Relaxed structures from a DFT study of S on N's site at the coherent twin boundary on (111) in BN (F-43m)

They can include metastable forms and reference structures, such as a clean host or a free molecule. Learned potentials proposed many of the starting structures, and made any amorphous part.

A guest at one site (B192N191S, charge +1), relaxed in r2SCAN:
384
Lattice="7.6573 -4.4209 0 0 8.8419 0 0 0 33.382" pbc="T T T"
N 3.828 -2.211 1.533
N 6.381 -2.211 1.533
N 0 0 1.533
N 2.552 0 1.533
N 5.104 0 1.533
N 1.276 2.21 1.533
N 3.828 2.21 1.533
N 6.381 2.21 1.533
N 0 4.421 1.533
N 2.552 4.421 1.533
N 5.104 4.421 1.533
N 1.276 6.631 1.533
B 5.104 -2.947 2.047
B 1.276 -0.737 2.047
B 3.828 -0.737 2.047
B 6.381 -0.737 2.047
B 0 1.473 2.047
B 2.552 1.474 2.047
B 5.105 1.473 2.047
B 1.276 3.684 2.047
B 3.828 3.684 2.047
B 6.381 3.684 2.047
B 0 5.894 2.047
B 2.552 5.894 2.047
N 5.104 -2.947 3.616
N 1.276 -0.737 3.616
N 3.828 -0.737 3.616
N 6.38 -0.737 3.616
N 0 1.474 3.616
N 2.553 1.474 3.616
N 5.105 1.473 3.616
N 1.276 3.684 3.616
N 3.828 3.684 3.616
N 6.381 3.684 3.616
N 0 5.894 3.616
N 2.552 5.894 3.616
B 6.38 -3.684 4.127
B 2.552 -1.474 4.128
B 5.104 -1.473 4.128
B 1.276 0.737 4.127
B 3.829 0.737 4.128
B 6.381 0.736 4.128
B 0 2.947 4.128
B 2.553 2.948 4.128
B 5.104 2.947 4.128
B 1.276 5.157 4.128
B 3.827 5.158 4.128
B 0 7.367 4.127
N 6.379 -3.684 5.699
N 2.552 -1.474 5.701
N 5.103 -1.473 5.701
N 1.277 0.737 5.699
N 3.83 0.738 5.701
N 6.381 0.735 5.701
N 0 2.947 5.701
N 2.554 2.948 5.701
N 5.104 2.947 5.701
N 1.276 5.156 5.701
N 3.827 5.158 5.701
N 0 7.367 5.699
B 3.828 -2.21 6.213
B 6.378 -2.209 6.208
B 0 0 6.205
B 2.555 0.001 6.208
B 5.104 0 6.213
B 1.279 2.212 6.208
B 3.829 2.211 6.213
B 6.38 2.207 6.208
B 0 4.42 6.213
B 2.552 4.421 6.213
B 5.101 4.422 6.208
B 1.276 6.628 6.208
N 3.828 -2.211 7.79
N 6.377 -2.207 7.781
N 0 0 7.776
N 2.557 0.001 7.781
N 5.104 0 7.79
N 1.279 2.214 7.781
N 3.828 2.21 7.79
N 6.379 2.205 7.781
N 0 4.421 7.79
N 2.552 4.421 7.79
N 5.099 4.422 7.781
N 1.278 6.626 7.781
B 5.103 -2.946 8.302
B 1.292 -0.746 8.275
B 3.831 -0.737 8.305
B 6.38 -0.734 8.305
B 0 1.492 8.275
B 2.554 1.475 8.302
B 5.103 1.471 8.305
B 1.277 3.687 8.305
B 3.825 3.684 8.305
B 6.365 3.675 8.275
B 0 5.892 8.302
B 2.554 5.892 8.305
N 5.101 -2.945 9.896
N 1.294 -0.748 9.857
N 3.83 -0.735 9.897
N 6.379 -0.737 9.897
N 0 1.495 9.857
N 2.556 1.476 9.896
N 5.105 1.472 9.897
N 1.278 3.684 9.897
N 3.827 3.686 9.897
N 6.362 3.673 9.857
N 0 5.89 9.896
N 2.551 5.892 9.897
B 0 0 10.197
B 3.823 -2.207 10.421
B 6.367 -2.202 10.41
B 2.567 0.007 10.41
B 5.104 0 10.419
B 1.29 2.219 10.41
B 3.834 2.214 10.421
B 6.38 2.194 10.41
B 0 4.414 10.421
B 2.552 4.421 10.419
B 5.09 4.428 10.41
B 1.277 6.615 10.41
N 3.82 -2.206 11.994
N 6.352 -2.177 11.997
S 0 0 11.988
N 2.595 0.008 11.997
N 5.104 0 11.994
N 1.304 2.243 11.997
N 3.837 2.215 11.994
N 6.366 2.169 11.997
N 0 4.411 11.994
N 2.552 4.421 11.994
N 5.061 4.429 11.997
N 1.29 6.59 11.997
B 2.56 -1.479 12.529
B 5.083 -1.451 12.524
B 3.859 0.744 12.524
B 6.371 0.706 12.524
B 5.096 2.942 12.529
B 0 2.957 12.529
B 2.573 2.97 12.524
B 1.285 5.127 12.524
B 3.797 5.164 12.524
B 6.204 -3.582 12.592
B 1.453 0.839 12.592
B 0 7.164 12.592
N 6.352 -3.668 14.115
N 2.551 -1.473 14.085
N 5.096 -1.469 14.089
N 3.837 0.741 14.089
N 6.38 0.727 14.089
N 1.304 0.753 14.115
N 0 2.946 14.085
N 5.105 2.948 14.085
N 2.56 2.952 14.089
N 1.276 5.148 14.089
N 3.82 5.162 14.089
N 0 7.335 14.115
B 5.082 -2.934 14.64
B 1.288 -0.744 14.625
B 3.829 -0.732 14.619
B 6.376 -0.739 14.619
B 0 1.488 14.625
B 2.575 1.487 14.64
B 5.109 1.471 14.619
B 1.28 3.682 14.619
B 3.828 3.689 14.619
B 6.368 3.677 14.625
B 0 5.868 14.64
B 2.548 5.892 14.619
N 5.096 -2.943 16.18
N 1.277 -0.738 16.17
N 3.827 -0.735 16.171
N 6.38 -0.74 16.171
N 0 1.475 16.17
N 2.56 1.478 16.18
N 5.107 1.474 16.171
N 1.277 3.681 16.171
N 3.83 3.686 16.171
N 6.38 3.683 16.17
N 0 5.885 16.18
N 2.549 5.895 16.171
B 3.823 -2.208 16.705
B 6.378 -2.209 16.703
B 0 0 16.699
B 2.555 0.001 16.703
B 5.104 0 16.7
B 1.278 2.212 16.703
B 3.833 2.213 16.705
B 6.38 2.207 16.703
B 0 4.415 16.705
B 2.552 4.421 16.7
B 5.102 4.422 16.703
B 1.276 6.628 16.703
N 0 0 18.249
N 3.826 -2.209 18.253
N 6.38 -2.211 18.252
N 2.552 0 18.252
N 5.104 0 18.251
N 1.276 2.21 18.252
N 3.831 2.212 18.253
N 6.381 2.21 18.252
N 0 4.418 18.253
N 2.552 4.421 18.251
N 5.104 4.421 18.252
N 1.276 6.631 18.252
B 6.381 -3.684 18.778
B 2.551 -1.473 18.78
B 5.104 -1.473 18.779
B 1.276 0.737 18.778
B 3.829 0.737 18.779
B 6.381 0.736 18.779
B 0 2.946 18.78
B 2.553 2.947 18.779
B 5.105 2.947 18.78
B 1.276 5.157 18.779
B 3.828 5.158 18.779
B 0 7.368 18.778
N 6.381 -3.684 20.33
N 2.552 -1.474 20.331
N 5.104 -1.474 20.331
N 1.276 0.736 20.33
N 3.828 0.737 20.331
N 6.381 0.736 20.331
N 0 2.946 20.331
N 2.552 2.947 20.331
N 5.105 2.947 20.331
N 1.276 5.157 20.331
N 3.828 5.158 20.331
N 0 7.368 20.33
B 5.104 -2.948 20.856
B 1.276 -0.737 20.856
B 3.828 -0.737 20.857
B 6.381 -0.737 20.857
B 0 1.473 20.856
B 2.552 1.473 20.856
B 5.105 1.473 20.857
B 1.276 3.684 20.857
B 3.828 3.684 20.857
B 6.381 3.684 20.856
B 0 5.894 20.856
B 2.552 5.894 20.857
N 5.105 -2.948 22.41
N 1.276 -0.737 22.41
N 3.828 -0.737 22.41
N 6.381 -0.737 22.41
N 0 1.473 22.41
N 2.552 1.473 22.41
N 5.105 1.473 22.41
N 1.276 3.684 22.41
N 3.828 3.684 22.41
N 6.381 3.684 22.41
N 0 5.894 22.41
N 2.552 5.894 22.41
B 3.828 -2.211 22.934
B 6.381 -2.211 22.934
B 0 0 22.934
B 2.552 0 22.934
B 5.104 0 22.934
B 1.276 2.21 22.934
B 3.828 2.21 22.934
B 6.381 2.21 22.934
B 0 4.421 22.934
B 2.552 4.421 22.934
B 5.105 4.421 22.934
B 1.276 6.631 22.934
N 3.828 -2.211 24.489
N 6.381 -2.211 24.489
N 0 0 24.489
N 2.552 0 24.489
N 5.104 0 24.489
N 1.276 2.21 24.489
N 3.828 2.21 24.489
N 6.381 2.21 24.489
N 0 4.421 24.489
N 2.552 4.421 24.489
N 5.105 4.421 24.489
N 1.276 6.631 24.489
B 6.381 -3.684 25.016
B 2.552 -1.474 25.016
B 5.104 -1.474 25.016
B 1.276 0.737 25.016
B 3.828 0.737 25.016
B 6.381 0.737 25.016
B 0 2.947 25.016
B 2.552 2.947 25.016
B 5.104 2.947 25.016
B 1.276 5.158 25.016
B 3.828 5.157 25.016
B 0 7.368 25.016
N 6.381 -3.684 26.587
N 2.552 -1.474 26.586
N 5.104 -1.474 26.586
N 1.276 0.737 26.587
N 3.828 0.737 26.586
N 6.381 0.737 26.586
N 0 2.947 26.586
N 2.552 2.947 26.586
N 5.104 2.947 26.586
N 1.276 5.158 26.586
N 3.828 5.158 26.586
N 0 7.368 26.587
B 3.828 -2.211 27.11
B 6.381 -2.211 27.11
B 0 0 27.11
B 2.552 0 27.11
B 5.104 0 27.11
B 1.276 2.21 27.11
B 3.828 2.21 27.11
B 6.381 2.21 27.11
B 0 4.421 27.11
B 2.552 4.421 27.11
B 5.104 4.421 27.11
B 1.276 6.631 27.11
N 3.828 -2.211 28.669
N 6.381 -2.211 28.669
N 0 0 28.669
N 2.552 0 28.669
N 5.104 0 28.669
N 1.276 2.21 28.669
N 3.828 2.21 28.669
N 6.381 2.21 28.669
N 0 4.421 28.669
N 2.552 4.421 28.669
N 5.104 4.421 28.669
N 1.276 6.631 28.669
B 5.104 -2.948 29.188
B 1.276 -0.737 29.188
B 3.828 -0.737 29.188
B 6.381 -0.737 29.188
B 0 1.473 29.188
B 2.552 1.473 29.188
B 5.104 1.473 29.188
B 1.276 3.684 29.188
B 3.828 3.684 29.188
B 6.381 3.684 29.188
B 0 5.894 29.188
B 2.552 5.894 29.188
N 5.104 -2.948 30.751
N 1.276 -0.737 30.751
N 3.828 -0.737 30.751
N 6.381 -0.737 30.751
N 0 1.473 30.751
N 2.552 1.473 30.751
N 5.104 1.473 30.751
N 1.276 3.684 30.751
N 3.828 3.684 30.751
N 6.381 3.684 30.751
N 0 5.894 30.751
N 2.552 5.894 30.751
B 6.381 -3.684 31.268
B 2.552 -1.474 31.268
B 5.104 -1.474 31.268
B 1.276 0.737 31.268
B 3.828 0.737 31.268
B 6.381 0.737 31.268
B 0 2.947 31.268
B 2.552 2.947 31.268
B 5.105 2.947 31.268
B 1.276 5.158 31.268
B 3.828 5.158 31.268
B 0 7.368 31.268
N 6.381 -3.684 32.833
N 2.552 -1.474 32.833
N 5.104 -1.474 32.833
N 1.276 0.737 32.833
N 3.828 0.737 32.833
N 6.381 0.737 32.833
N 0 2.947 32.833
N 2.552 2.947 32.833
N 5.105 2.947 32.833
N 1.276 5.158 32.833
N 3.828 5.158 32.833
N 0 7.368 32.833
B 3.828 -2.211 33.348
B 6.381 -2.211 33.348
B 0 0 33.348
B 2.552 0 33.348
B 5.104 0 33.348
B 1.276 2.21 33.348
B 3.828 2.21 33.348
B 6.381 2.21 33.348
B 0 4.421 33.348
B 2.552 4.421 33.348
B 5.104 4.421 33.348
B 1.276 6.631 33.348

A guest at one site (B192N191S, charge +1), relaxed in r2SCAN:
384
Lattice="7.6573 -4.4209 0 0 8.8419 0 0 0 33.382" pbc="T T T"
N 3.828 -2.211 1.537
N 6.374 -2.206 1.526
N 2.556 -0.002 1.527
N 5.105 0.001 1.537
N 1.277 2.214 1.527
N 3.836 2.214 1.526
N 6.382 2.21 1.537
N 0 4.42 1.537
N 2.554 4.42 1.537
N 5.105 4.422 1.537
N 7.655 4.419 1.527
N 1.277 6.623 1.526
B 7.643 -2.939 2.019
B 3.831 -0.738 2.047
B 6.38 -0.735 2.048
B 2.568 1.482 2.019
B 5.108 1.474 2.048
B 1.277 3.687 2.047
B 3.831 3.686 2.048
B 6.379 3.683 2.047
B -0.001 5.892 2.048
B 2.554 5.892 2.048
B 5.103 5.895 2.048
B 1.277 8.087 2.019
N 7.64 -2.937 3.587
N 3.833 -0.739 3.628
N 6.381 -0.736 3.628
N 2.571 1.484 3.587
N 5.106 1.473 3.628
N 1.277 3.688 3.628
N 3.829 3.685 3.628
N 6.378 3.682 3.628
N -0.001 5.894 3.628
N 2.554 5.894 3.628
N 5.104 5.894 3.628
N 1.277 8.084 3.587
B 1.277 0.737 3.929
B 5.111 -1.477 4.149
B 3.844 0.729 4.138
B 6.381 0.737 4.147
B 5.1 2.944 4.149
B 7.644 2.938 4.138
B -0.001 2.964 4.138
B 2.554 2.964 4.138
B 1.277 5.164 4.149
B 3.829 5.158 4.147
B 6.367 5.15 4.138
B 2.567 7.359 4.138
N 5.114 -1.479 5.724
N 7.643 -1.433 5.727
S 1.277 0.737 5.719
N 3.872 0.729 5.727
N 6.381 0.737 5.723
N 5.097 2.942 5.724
N 7.629 2.914 5.727
N 2.567 2.988 5.727
N 6.338 5.15 5.727
N 1.277 5.167 5.724
N 3.829 5.158 5.723
N 2.581 7.335 5.727
B 6.373 -2.206 6.259
B 2.731 -0.103 6.321
B 5.136 -0.007 6.253
B 7.648 0.03 6.253
B 3.837 2.215 6.259
B 6.36 2.187 6.253
B 1.277 2.416 6.321
B 7.48 4.318 6.321
B 5.074 4.414 6.253
B 2.562 4.451 6.253
B 1.277 6.621 6.259
B 3.85 6.608 6.253
N 3.837 -2.216 7.817
N 6.382 -2.211 7.814
N 2.581 -0.017 7.843
N 5.114 -0.005 7.817
N 1.277 2.243 7.843
N 3.828 2.21 7.814
N 6.373 2.205 7.817
N 0 4.43 7.817
N 2.553 4.43 7.817
N 5.097 4.416 7.817
N 7.629 4.404 7.843
N 1.277 6.632 7.814
B 7.645 -2.94 8.358
B 3.852 -0.75 8.373
B 6.386 -0.734 8.352
B 2.565 1.48 8.358
B 5.106 1.468 8.352
B 7.653 1.475 8.352
B 1.277 3.71 8.373
B 3.825 3.687 8.352
B 6.359 3.671 8.373
B 2.558 5.896 8.352
B 5.105 5.889 8.352
B 1.277 8.091 8.358
N 3.837 -0.742 9.925
N 6.384 -0.737 9.917
N 0 1.474 9.915
N 2.554 1.474 9.915
N 5.104 1.471 9.917
N 7.656 1.476 9.917
N 1.277 3.693 9.925
N 3.826 3.684 9.917
N 6.374 3.679 9.925
N 2.554 5.897 9.917
N 5.107 5.892 9.917
N 1.277 8.104 9.915
B 6.381 -2.21 10.449
B 2.555 -0.002 10.449
B 1.277 2.213 10.449
B 3.83 2.211 10.449
B 7.655 4.419 10.449
B 1.277 6.63 10.449
B 5.109 -0.001 10.452
B 6.379 2.208 10.452
B -0.001 4.424 10.452
B 2.554 4.424 10.452
B 5.102 4.42 10.452
B 3.832 6.629 10.452
N 3.83 -2.212 12.001
N 6.382 -2.211 11.998
N 0 0 11.997
N 2.553 0 11.997
N 5.107 0 12.001
N 1.277 2.211 11.997
N 3.829 2.21 11.998
N 6.381 2.209 12.001
N 0 4.422 12.001
N 2.554 4.422 12.001
N 5.104 4.421 12.001
N 1.277 6.631 11.998
B 6.381 -3.684 12.526
B 2.553 -1.474 12.526
B 5.106 -1.474 12.527
B 1.277 0.737 12.525
B 3.83 0.737 12.526
B 6.381 0.737 12.529
B 0 2.948 12.526
B 2.553 2.948 12.526
B 5.105 2.947 12.527
B 1.277 5.158 12.527
B 3.829 5.158 12.529
B 0 7.367 12.526
N 6.382 -3.684 14.078
N 2.553 -1.474 14.078
N 5.106 -1.474 14.079
N 1.277 0.737 14.077
N 3.829 0.737 14.078
N 6.381 0.737 14.08
N 0.001 2.947 14.078
N 2.553 2.947 14.078
N 5.105 2.947 14.079
N 1.277 5.158 14.079
N 3.829 5.157 14.08
N 0 7.368 14.078
B 5.105 -2.948 14.605
B 1.277 -0.737 14.604
B 3.829 -0.737 14.604
B 6.382 -0.737 14.605
B 0 1.473 14.604
B 2.553 1.473 14.604
B 5.105 1.473 14.605
B 1.277 3.684 14.604
B 3.829 3.684 14.605
B 6.381 3.684 14.604
B 0 5.894 14.605
B 2.553 5.894 14.605
N 5.105 -2.948 16.158
N 1.277 -0.737 16.157
N 3.829 -0.737 16.158
N 6.382 -0.737 16.158
N 0.001 1.473 16.157
N 2.553 1.473 16.157
N 5.105 1.473 16.158
N 1.277 3.684 16.158
N 3.829 3.684 16.158
N 6.381 3.684 16.158
N 0 5.894 16.158
N 2.553 5.894 16.158
B 3.829 -2.211 16.682
B 6.382 -2.211 16.682
B 0 0 16.682
B 2.553 0 16.682
B 5.105 0 16.682
B 1.277 2.21 16.682
B 3.829 2.21 16.682
B 6.381 2.21 16.682
B 0 4.421 16.682
B 2.553 4.421 16.682
B 5.105 4.421 16.682
B 1.277 6.631 16.682
N 3.829 -2.211 18.238
N 6.382 -2.211 18.238
N 0 0 18.238
N 2.553 0 18.238
N 5.105 0 18.238
N 1.277 2.21 18.238
N 3.829 2.21 18.238
N 6.381 2.21 18.238
N 0 4.421 18.238
N 2.553 4.421 18.238
N 5.105 4.421 18.238
N 1.277 6.631 18.238
B 6.382 -3.684 18.76
B 2.553 -1.474 18.76
B 5.105 -1.474 18.76
B 1.277 0.737 18.76
B 3.829 0.737 18.76
B 6.381 0.737 18.76
B 0 2.947 18.76
B 2.553 2.947 18.76
B 5.105 2.947 18.76
B 1.277 5.158 18.76
B 3.829 5.157 18.76
B 0 7.368 18.76
N 6.382 -3.684 20.318
N 2.553 -1.474 20.318
N 5.105 -1.474 20.318
N 1.277 0.737 20.318
N 3.829 0.737 20.318
N 6.381 0.737 20.318
N 0 2.947 20.318
N 2.553 2.947 20.318
N 5.105 2.947 20.318
N 1.277 5.157 20.318
N 3.829 5.157 20.318
N 0 7.368 20.318
B 5.105 -2.948 20.839
B 1.277 -0.737 20.839
B 3.829 -0.737 20.839
B 6.381 -0.737 20.839
B 0 1.473 20.839
B 2.553 1.473 20.839
B 5.105 1.473 20.839
B 1.277 3.684 20.839
B 3.829 3.684 20.839
B 6.381 3.684 20.839
B 0 5.894 20.839
B 2.553 5.894 20.839
N 5.105 -2.948 22.399
N 1.277 -0.737 22.399
N 3.829 -0.737 22.399
N 6.381 -0.737 22.399
N 0 1.473 22.399
N 2.553 1.473 22.399
N 5.105 1.473 22.399
N 1.277 3.684 22.399
N 3.829 3.684 22.399
N 6.381 3.684 22.399
N 0 5.894 22.399
N 2.553 5.894 22.399
B 3.829 -2.211 22.918
B 6.381 -2.211 22.918
B 0 0 22.918
B 2.553 0 22.918
B 5.105 0 22.918
B 1.277 2.21 22.918
B 3.829 2.21 22.918
B 6.381 2.21 22.918
B 0 4.421 22.918
B 2.553 4.421 22.918
B 5.105 4.421 22.918
B 1.277 6.631 22.918
N 3.829 -2.211 24.48
N 6.381 -2.211 24.48
N 0 0 24.48
N 2.553 0 24.48
N 5.105 0 24.48
N 1.277 2.21 24.48
N 3.829 2.21 24.48
N 6.381 2.21 24.48
N 0 4.421 24.48
N 2.553 4.421 24.48
N 5.105 4.421 24.48
N 1.277 6.631 24.48
B 6.381 -3.684 25.001
B 2.553 -1.474 25.001
B 5.105 -1.474 25.001
B 1.277 0.737 25.001
B 3.829 0.737 25.001
B 6.381 0.737 25.001
B 0 2.947 25.001
B 2.553 2.947 25.001
B 5.105 2.947 25.001
B 1.277 5.157 25.001
B 3.829 5.157 25.001
B 0 7.368 25.001
N 6.381 -3.684 26.578
N 2.553 -1.474 26.578
N 5.105 -1.474 26.578
N 1.277 0.737 26.578
N 3.829 0.737 26.578
N 6.381 0.737 26.578
N 0 2.947 26.578
N 2.553 2.947 26.578
N 5.105 2.947 26.578
N 1.277 5.157 26.578
N 3.829 5.158 26.578
N 0 7.368 26.578
B 3.829 -2.211 27.097
B 6.381 -2.211 27.097
B 0 0 27.096
B 2.553 0 27.096
B 5.105 0 27.097
B 1.277 2.21 27.096
B 3.829 2.21 27.097
B 6.382 2.21 27.097
B 0 4.421 27.097
B 2.553 4.421 27.097
B 5.105 4.421 27.097
B 1.277 6.631 27.097
N 3.829 -2.211 28.663
N 6.381 -2.211 28.663
N 0 0 28.662
N 2.553 0 28.662
N 5.105 0 28.663
N 1.277 2.21 28.662
N 3.829 2.21 28.663
N 6.382 2.21 28.663
N 0 4.421 28.663
N 2.553 4.421 28.663
N 5.105 4.421 28.663
N 1.277 6.631 28.663
B 5.105 -2.947 29.176
B 1.277 -0.737 29.176
B 3.829 -0.737 29.176
B 6.381 -0.737 29.176
B 0 1.473 29.176
B 2.553 1.473 29.176
B 5.106 1.474 29.176
B 1.277 3.684 29.176
B 3.829 3.684 29.176
B 6.382 3.684 29.176
B 0 5.894 29.176
B 2.553 5.894 29.176
N 5.105 -2.947 30.746
N 1.277 -0.737 30.746
N 3.829 -0.737 30.745
N 6.381 -0.737 30.746
N 0 1.474 30.746
N 2.553 1.474 30.746
N 5.106 1.474 30.746
N 1.277 3.684 30.745
N 3.83 3.684 30.746
N 6.382 3.684 30.745
N 0 5.894 30.746
N 2.553 5.894 30.746
B 6.381 -3.684 31.257
B 2.553 -1.475 31.257
B 5.104 -1.473 31.258
B 1.277 0.737 31.257
B 3.83 0.737 31.257
B 6.381 0.737 31.259
B 0 2.948 31.257
B 2.553 2.948 31.257
B 5.106 2.948 31.258
B 1.277 5.156 31.258
B 3.829 5.158 31.259
B 0 7.367 31.257
N 6.38 -3.684 32.829
N 5.103 -1.473 32.829
N 7.656 -1.473 32.829
N 1.277 0.737 32.829
N 3.83 0.737 32.829
N 6.381 0.737 32.832
N 2.554 2.948 32.829
N 5.107 2.948 32.829
N 1.277 5.155 32.829
N 3.829 5.158 32.832
N 0 7.367 32.829
N 2.553 7.367 32.829
B 3.828 -2.211 33.342
B 6.377 -2.208 33.337
B 2.555 -0.001 33.337
B 5.105 0 33.342
B 1.277 2.212 33.337
B 3.833 2.213 33.337
B 6.382 2.21 33.342
B 0 4.42 33.342
B 2.553 4.42 33.342
B 5.105 4.421 33.342
B 7.656 4.42 33.337
B 1.277 6.626 33.337
